Relaxed surfaces of ScHf3N4 (Pm-3m)

Miller indices refer to the conventional cell with roughly a = 4.5 Å. A slab's termination, or an adsorbate's site, needn't be the most stable one. Unless it was free, the lattice is the bulk crystal's, which may come from another functional.

A (100) slab (6 Hf, 8 N and 2 Sc atoms), relaxed in r2SCAN with the first 8 atoms held:
16
Lattice="4.5135 0 0 0 4.5135 0 0 0 21.7702" pbc="T T F"
N 2.257 0 6.242
N 0 2.257 6.242
Sc 0 0 6.296
Hf 2.257 2.257 6.36
N 0 0 8.507
Hf 2.257 0 8.507
Hf 0 2.257 8.507
N 2.257 2.257 8.507
Hf 2.257 2.257 10.712
Sc 0 0 10.756
N 2.257 0 10.807
N 0 2.257 10.807
Hf 2.257 0 12.914
Hf 0 2.257 12.914
N 2.257 2.257 13.043
N 0 0 13.085

A (100) slab (6 Hf, 8 N and 2 Sc atoms), relaxed in r2SCAN with the first 8 atoms held:
16
Lattice="4.5135 0 0 0 4.5135 0 0 0 21.7702" pbc="T T F"
N 0 0 6.187
N 2.257 2.257 6.203
Hf 2.257 0 6.367
Hf 0 2.257 6.367
Sc 0 0 8.507
N 2.257 0 8.507
N 0 2.257 8.507
Hf 2.257 2.257 8.507
Hf 2.257 0 10.72
Hf 0 2.257 10.72
N 0 0 10.814
N 2.257 2.257 10.822
Hf 2.257 2.257 12.923
Sc 0 0 12.976
N 2.257 0 13.014
N 0 2.257 13.014

A (100) slab with H added as an adsorbate (1 H, 12 Hf, 16 N and 4 Sc atoms), relaxed in r2SCAN with the first 16 atoms held:
33
Lattice="4.5135 4.5135 0 -4.5135 4.5135 0 0 0 21.7702" pbc="T T F"
N 0 0 6.187
N -2.257 2.257 6.203
N 2.257 2.257 6.203
N 0 4.513 6.187
Hf 0 2.257 6.367
Hf -2.257 4.513 6.367
Hf 2.257 4.513 6.367
Hf 0 6.77 6.367
Sc 0 0 8.507
Hf -2.257 2.257 8.507
N 0 2.257 8.507
Hf 2.257 2.257 8.507
N -2.257 4.513 8.507
Sc 0 4.513 8.507
N 2.257 4.513 8.507
N 0 6.77 8.507
Hf 0.031 2.257 10.719
Hf -2.257 4.545 10.719
Hf 2.257 4.482 10.719
Hf -0.031 6.77 10.719
N 0 0 10.83
N -2.257 2.257 10.843
N 2.257 2.257 10.825
N 0 4.514 10.83
Hf -2.256 2.257 12.914
Sc 0 0 12.991
N -0.013 2.257 12.975
N -2.257 4.5 12.975
Sc 0 4.513 12.991
N 2.257 4.527 12.975
N 0.013 6.77 12.975
Hf 2.256 2.256 13.16
H 2.256 2.256 15.055

A (100) slab with H added as an adsorbate (1 H, 12 Hf, 16 N and 4 Sc atoms), relaxed in r2SCAN with the first 16 atoms held:
33
Lattice="4.5135 4.5135 0 -4.5135 4.5135 0 0 0 21.7702" pbc="T T F"
N 0 2.257 6.242
N -2.257 4.513 6.242
N 2.257 4.513 6.242
N 0 6.77 6.242
Sc 0 0 6.296
Sc 0 4.513 6.296
Hf -2.257 2.257 6.36
Hf 2.257 2.257 6.36
N 0 0 8.507
N -2.257 2.257 8.507
Hf 0 2.257 8.507
N 2.257 2.257 8.507
Hf -2.257 4.513 8.507
N 0 4.513 8.507
Hf 2.257 4.513 8.507
Hf 0 6.77 8.507
Hf -2.219 2.257 10.71
Hf 2.22 2.257 10.71
Sc 0 0.022 10.751
N 0 2.257 10.807
N -2.257 4.513 10.829
Sc 0 4.491 10.751
N 2.257 4.514 10.829
N 0 6.77 10.824
Hf -2.256 4.513 12.931
Hf 2.257 4.514 12.931
Hf 0 6.77 12.899
N -2.246 6.77 13.007
N 2.247 6.77 13.007
N 0.001 4.533 13.055
N 0.001 9.008 13.055
Hf 0 2.257 13.156
H 0.003 2.257 15.051

A (100) slab with N added as an adsorbate (12 Hf, 17 N and 4 Sc atoms), relaxed in r2SCAN with the first 16 atoms held:
33
Lattice="4.5135 4.5135 0 -4.5135 4.5135 0 0 0 21.7702" pbc="T T F"
N 0 2.257 6.242
N -2.257 4.513 6.242
N 2.257 4.513 6.242
N 0 6.77 6.242
Sc 0 0 6.296
Sc 0 4.513 6.296
Hf -2.257 2.257 6.36
Hf 2.257 2.257 6.36
N 0 0 8.507
N -2.257 2.257 8.507
Hf 0 2.257 8.507
N 2.257 2.257 8.507
Hf -2.257 4.513 8.507
N 0 4.513 8.507
Hf 2.257 4.513 8.507
Hf 0 6.77 8.507
Hf 2.217 2.217 10.726
Hf -2.204 2.309 10.741
Sc 0.034 0.034 10.756
N -0.001 2.269 10.834
N -2.244 4.513 10.834
Sc -0.035 4.478 10.79
N 2.246 4.527 10.81
N 0.013 6.759 10.81
N 2.357 2.357 12.845
N 4.41 4.41 12.86
Hf 2.26 4.52 12.894
Hf 0.007 6.774 12.894
N 0.024 4.538 13.13
N 2.251 6.764 13.085
Hf 0.104 2.163 13.351
Hf -2.35 4.617 13.351
N 1.13 1.13 14.694

A (100) slab with N added as an adsorbate (12 Hf, 17 N and 4 Sc atoms), relaxed in r2SCAN with the first 16 atoms held:
33
Lattice="4.5135 4.5135 0 -4.5135 4.5135 0 0 0 21.7702" pbc="T T F"
N 0 0 6.187
N -2.257 2.257 6.203
N 2.257 2.257 6.203
N 0 4.513 6.187
Hf 0 2.257 6.367
Hf -2.257 4.513 6.367
Hf 2.257 4.513 6.367
Hf 0 6.77 6.367
Sc 0 0 8.507
Hf -2.257 2.257 8.507
N 0 2.257 8.507
Hf 2.257 2.257 8.507
N -2.257 4.513 8.507
Sc 0 4.513 8.507
N 2.257 4.513 8.507
N 0 6.77 8.507
Hf -0.01 2.257 10.695
Hf -2.26 4.51 10.724
Hf 2.253 4.517 10.724
Hf 0.004 6.77 10.706
N -0.001 4.527 10.835
N -0.001 9.013 10.835
N -2.239 6.77 10.875
N 2.236 6.77 10.873
N 0.011 2.257 12.729
Hf -2.246 2.257 13.036
N -2.262 4.522 13.004
N 2.251 4.505 13.004
Hf -2.231 6.77 12.999
N -0.001 6.77 13.042
Sc -0.008 0.052 13.071
Sc -0.008 4.462 13.071
N -0.143 2.257 14.127

A (100) slab (12 Hf, 16 N and 4 Sc atoms), relaxed in r2SCAN with the first 16 atoms held:
32
Lattice="4.5135 4.5135 0 -4.5135 4.5135 0 0 0 21.7702" pbc="T T F"
N 0 2.257 6.242
N -2.257 4.513 6.242
N 2.257 4.513 6.242
N 0 6.77 6.242
Sc 0 0 6.296
Sc 0 4.513 6.296
Hf -2.257 2.257 6.36
Hf 2.257 2.257 6.36
N 0 0 8.507
N -2.257 2.257 8.507
Hf 0 2.257 8.507
N 2.257 2.257 8.507
Hf -2.257 4.513 8.507
N 0 4.513 8.507
Hf 2.257 4.513 8.507
Hf 0 6.77 8.507
Hf -2.257 2.257 10.708
Hf 2.256 2.256 10.708
Sc 0 0 10.752
N 0 2.257 10.811
N -2.257 4.513 10.811
Sc 0 4.513 10.752
N 2.257 4.513 10.811
N 0 6.77 10.811
Hf 0 2.257 12.916
Hf -2.257 4.513 12.916
Hf 2.257 4.513 12.915
Hf 0 6.77 12.915
N -2.257 2.256 13.042
N 2.257 2.257 13.042
N 0 0 13.092
N 0 4.514 13.092

A (100) slab (12 Hf, 16 N and 4 Sc atoms), relaxed in HSE06+D4 with the first 16 atoms held:
32
Lattice="4.5135 4.5135 0 -4.5135 4.5135 0 0 0 21.7702" pbc="T T F"
N 0 0 6.187
N -2.257 2.257 6.203
N 2.257 2.257 6.203
N 0 4.513 6.187
Hf 0 2.257 6.367
Hf -2.257 4.513 6.367
Hf 2.257 4.513 6.367
Hf 0 6.77 6.367
Sc 0 0 8.507
Hf -2.257 2.257 8.507
N 0 2.257 8.507
Hf 2.257 2.257 8.507
N -2.257 4.513 8.507
Sc 0 4.513 8.507
N 2.257 4.513 8.507
N 0 6.77 8.507
Hf 0 2.257 10.664
Hf -2.257 4.513 10.664
Hf 2.257 4.513 10.664
Hf 0 6.77 10.664
N 0 0 10.799
N -2.257 2.257 10.845
N 2.257 2.257 10.845
N 0 4.513 10.799
Sc 0 0 12.915
Hf -2.257 2.257 12.885
Hf 2.257 2.257 12.885
Sc 0 4.513 12.915
N 0 2.257 12.983
N -2.257 4.513 12.983
N 2.257 4.513 12.983
N 0 6.77 12.983

A (100) slab with H added as an adsorbate (1 H, 12 Hf, 16 N and 4 Sc atoms), relaxed in HSE06+D4 with the first 16 atoms held:
33
Lattice="4.5135 4.5135 0 -4.5135 4.5135 0 0 0 21.7702" pbc="T T F"
N 0 0 6.187
N -2.257 2.257 6.203
N 2.257 2.257 6.203
N 0 4.513 6.187
Hf 0 2.257 6.367
Hf -2.257 4.513 6.367
Hf 2.257 4.513 6.367
Hf 0 6.77 6.367
Sc 0 0 8.507
Hf -2.257 2.257 8.507
N 0 2.257 8.507
Hf 2.257 2.257 8.507
N -2.257 4.513 8.507
Sc 0 4.513 8.507
N 2.257 4.513 8.507
N 0 6.77 8.507
Hf 0.027 2.257 10.683
Hf -2.257 4.54 10.683
Hf 2.257 4.487 10.683
Hf -0.027 6.77 10.683
N 0 0 10.81
N -2.257 2.257 10.823
N 2.257 2.257 10.813
N 0 4.514 10.81
Sc 0 0 12.937
Hf -2.256 2.257 12.876
N -0.015 2.257 12.946
N -2.257 4.498 12.946
Sc 0 4.513 12.937
N 2.257 4.529 12.946
N 0.015 6.77 12.946
Hf 2.256 2.256 13.11
H 2.256 2.256 15.01
